Relaxed structures: P42/mnm MgF2(110) on Fm-3m Mg2Si(110)

3 cells of MgF2(110) on 2 of Mg2Si(110), with [1-10] along [001]; the film is strained by −1.5% and −2.5% in the plane and +0.8% along its normal. The learned potential PET-MAD placed the film on the substrate, for up to three pairs of terminations. DFT then relaxed up to 6 Å on each side of the interface, with the rest of the substrate held and the rest of the film rigid, and the same atoms of each slab alone.

The interface (72 F, 76 Mg and 20 Si atoms), relaxed in r2SCAN+rVV10:
168
Lattice="0 6.3218 0 -8.9404 0 0 0 0 53.76" pbc="T T F"
Si -6.707 3.16 6.553
Si -2.237 3.16 6.553
Mg -4.471 1.705 6.668
Mg -0.001 1.705 6.668
Mg -4.471 4.61 6.674
Mg -0.001 4.61 6.674
Si -8.939 0.001 8.77
Si -4.469 0.001 8.77
Mg -6.704 1.607 8.791
Mg -2.234 1.607 8.791
Mg -6.704 4.716 8.792
Mg -2.233 4.716 8.792
Mg -4.47 1.58 11.044
Mg 0 1.58 11.044
Si -6.705 3.161 11.044
Si -2.235 3.161 11.044
Mg -4.47 4.741 11.044
Mg 0 4.741 11.044
Si -4.47 0 13.279
Si 0 0 13.279
Mg -6.705 1.58 13.279
Mg -2.235 1.58 13.279
Mg -6.705 4.741 13.279
Mg -2.235 4.741 13.279
Mg -4.47 1.58 15.514
Mg 0 1.58 15.514
Si -6.705 3.161 15.514
Si -2.235 3.161 15.514
Mg -4.47 4.741 15.514
Mg 0 4.741 15.514
Si -4.47 0 17.749
Si 0 0 17.749
Mg -6.705 1.58 17.749
Mg -2.235 1.58 17.749
Mg -6.705 4.741 17.749
Mg -2.235 4.741 17.749
Mg -4.47 1.58 19.984
Mg 0 1.58 19.984
Si -6.705 3.161 19.984
Si -2.235 3.161 19.984
Mg -4.47 4.741 19.984
Mg 0 4.741 19.984
Mg -6.704 1.574 22.216
Mg -2.239 1.574 22.217
Mg -6.704 4.746 22.217
Mg -2.239 4.746 22.217
Si -4.471 6.321 22.215
Si -0.001 6.321 22.204
Mg -0.003 1.578 24.449
Mg -0.004 4.741 24.448
Mg -4.472 1.565 24.467
Si -6.699 3.159 24.459
Si -2.246 3.159 24.462
Mg -4.471 4.753 24.468
Mg -6.706 1.559 26.632
Mg -2.241 1.559 26.637
Mg -6.708 4.76 26.629
Mg -2.239 4.758 26.637
Si -0.003 6.32 26.609
Si -4.474 6.319 26.76
F -6.138 3.152 28.07
F -2.839 3.153 28.072
F -0.024 3.155 28.314
Mg -0.02 6.316 29.339
Mg -4.49 3.154 29.401
F -7.414 1.24 29.499
F -1.568 1.239 29.494
F -7.414 5.069 29.493
F -1.569 5.07 29.488
Mg -7.515 3.155 29.574
Mg -1.469 3.155 29.579
Mg -5.935 6.315 29.565
Mg -3.05 6.316 29.559
F -4.493 1.283 29.683
F -4.493 5.025 29.679
F -5.975 3.155 30.773
F -3.009 3.156 30.775
F -0.021 3.156 30.883
F -0.023 6.311 31.43
F -5.986 6.311 31.519
F -2.999 6.31 31.516
F -7.471 1.902 32.793
F -4.493 1.902 32.787
F -1.514 1.902 32.793
Mg -5.979 3.151 32.777
Mg -3.007 3.151 32.778
Mg -0.022 3.151 32.832
F -7.47 4.401 32.797
F -4.493 4.4 32.79
F -1.515 4.401 32.796
Mg -7.486 6.312 32.779
Mg -4.492 6.312 32.814
Mg -1.5 6.312 32.778
F -5.983 6.312 34.097
F -3.003 6.312 34.097
F -0.023 6.312 34.097
F -5.983 3.149 34.774
F -3.003 3.149 34.774
F -0.023 3.149 34.774
F -7.473 1.239 36.068
F -4.493 1.239 36.068
F -1.512 1.239 36.068
Mg -7.473 3.151 36.07
Mg -4.493 3.151 36.07
Mg -1.513 3.151 36.07
F -7.473 5.062 36.071
F -4.493 5.062 36.071
F -1.513 5.062 36.071
Mg -5.983 6.311 36.07
Mg -3.003 6.311 36.07
Mg -0.023 6.311 36.07
F -5.983 3.151 37.365
F -3.003 3.151 37.365
F -0.023 3.151 37.365
F -5.983 6.31 38.042
F -3.003 6.31 38.042
F -0.023 6.31 38.042
F -7.473 1.901 39.339
F -4.493 1.901 39.339
F -1.513 1.901 39.339
Mg -5.983 3.151 39.338
Mg -3.003 3.151 39.338
Mg -0.023 3.151 39.338
F -7.473 4.4 39.337
F -4.493 4.4 39.337
F -1.512 4.4 39.337
Mg -7.473 6.311 39.338
Mg -4.493 6.311 39.338
Mg -1.513 6.311 39.338
F -5.983 6.312 40.634
F -3.003 6.312 40.634
F -0.023 6.312 40.634
F -5.983 3.149 41.31
F -3.003 3.149 41.31
F -0.023 3.149 41.31
F -7.474 1.246 42.627
F -4.494 1.246 42.627
F -1.514 1.246 42.627
Mg -7.473 3.152 42.57
Mg -4.493 3.152 42.57
Mg -1.513 3.152 42.57
F -7.474 5.058 42.616
F -4.494 5.058 42.616
F -1.514 5.058 42.616
Mg -5.984 6.311 42.663
Mg -3.004 6.311 42.663
Mg -0.024 6.311 42.663
F -5.983 3.158 43.881
F -3.003 3.158 43.881
F -0.023 3.158 43.881
F -5.983 6.303 44.646
F -3.003 6.303 44.646
F -0.023 6.303 44.646
Mg -5.982 3.15 45.782
Mg -3.002 3.15 45.782
Mg -0.022 3.15 45.782
F -7.472 1.944 46.001
F -4.492 1.944 46.001
F -1.512 1.944 46.001
F -7.472 4.353 46.026
F -4.492 4.353 46.026
F -1.512 4.353 46.026
Mg -7.472 6.31 46.07
Mg -4.492 6.31 46.07
Mg -1.512 6.31 46.07
F -5.982 0.003 47.237
F -3.002 0.003 47.237
F -0.022 0.003 47.237

The strained slab of P42/mnm MgF2(110) alone (72 F and 36 Mg atoms), relaxed in r2SCAN+rVV10:
108
Lattice="0 6.3218 0 -8.9404 0 0 0 0 33.6" pbc="T T F"
F -5.985 3.222 7.267
F -3.005 3.218 7.266
F -0.025 3.22 7.267
F -7.475 1.173 8.4
F -4.496 1.173 8.401
F -1.514 1.173 8.402
Mg -7.475 3.138 8.417
Mg -4.495 3.138 8.416
Mg -1.515 3.138 8.416
F -7.475 5.087 8.599
F -4.494 5.087 8.598
F -1.516 5.088 8.596
Mg -5.985 6.302 8.709
Mg -3.005 6.304 8.709
Mg -0.025 6.302 8.709
F -5.985 3.072 9.854
F -3.005 3.072 9.854
F -0.025 3.072 9.854
F -5.985 0.033 10.619
F -3.005 0.033 10.619
F -0.025 0.033 10.619
Mg -5.985 3.147 11.833
Mg -3.005 3.147 11.833
Mg -0.025 3.147 11.833
F -7.475 4.409 11.849
F -4.495 4.409 11.849
F -1.515 4.409 11.849
F -7.475 1.901 11.911
F -4.495 1.901 11.911
F -1.515 1.901 11.911
Mg -7.475 6.317 11.928
Mg -4.495 6.318 11.928
Mg -1.515 6.318 11.928
F -5.985 6.308 13.192
F -3.005 6.308 13.192
F -0.025 6.308 13.192
F -5.985 3.145 13.869
F -3.005 3.145 13.869
F -0.025 3.145 13.869
F -7.475 1.235 15.163
F -4.495 1.235 15.163
F -1.515 1.235 15.163
Mg -7.475 3.147 15.165
Mg -4.495 3.147 15.165
Mg -1.515 3.147 15.165
F -7.475 5.058 15.166
F -4.495 5.058 15.166
F -1.515 5.058 15.166
Mg -5.985 6.307 15.165
Mg -3.005 6.307 15.165
Mg -0.025 6.307 15.165
F -5.985 3.147 16.46
F -3.005 3.147 16.46
F -0.025 3.147 16.46
F -5.985 6.306 17.137
F -3.005 6.306 17.137
F -0.025 6.306 17.137
F -7.475 1.897 18.434
F -4.495 1.897 18.434
F -1.515 1.897 18.434
Mg -5.985 3.147 18.433
Mg -3.005 3.147 18.433
Mg -0.025 3.147 18.433
F -7.475 4.396 18.432
F -4.495 4.396 18.432
F -1.515 4.396 18.432
Mg -7.475 6.307 18.433
Mg -4.495 6.307 18.433
Mg -1.515 6.307 18.433
F -5.985 6.308 19.729
F -3.005 6.308 19.729
F -0.025 6.308 19.729
F -5.985 3.145 20.405
F -3.005 3.145 20.405
F -0.025 3.145 20.405
F -7.476 1.241 21.722
F -4.496 1.241 21.722
F -1.516 1.241 21.722
Mg -7.475 3.148 21.665
Mg -4.495 3.148 21.665
Mg -1.515 3.148 21.665
F -7.476 5.054 21.711
F -4.496 5.054 21.711
F -1.516 5.054 21.711
Mg -5.986 6.307 21.758
Mg -3.006 6.307 21.758
Mg -0.026 6.307 21.758
F -5.985 3.154 22.976
F -3.005 3.154 22.976
F -0.025 3.154 22.976
F -5.985 6.299 23.741
F -3.005 6.299 23.741
F -0.025 6.299 23.741
Mg -5.984 3.146 24.877
Mg -3.004 3.146 24.877
Mg -0.024 3.146 24.877
F -7.475 1.94 25.096
F -4.494 1.94 25.096
F -1.514 1.94 25.096
F -7.474 4.349 25.121
F -4.494 4.349 25.121
F -1.514 4.349 25.121
Mg -7.474 6.306 25.165
Mg -4.494 6.306 25.165
Mg -1.514 6.306 25.165
F -5.984 6.32 26.332
F -3.004 6.32 26.332
F -0.024 6.32 26.332
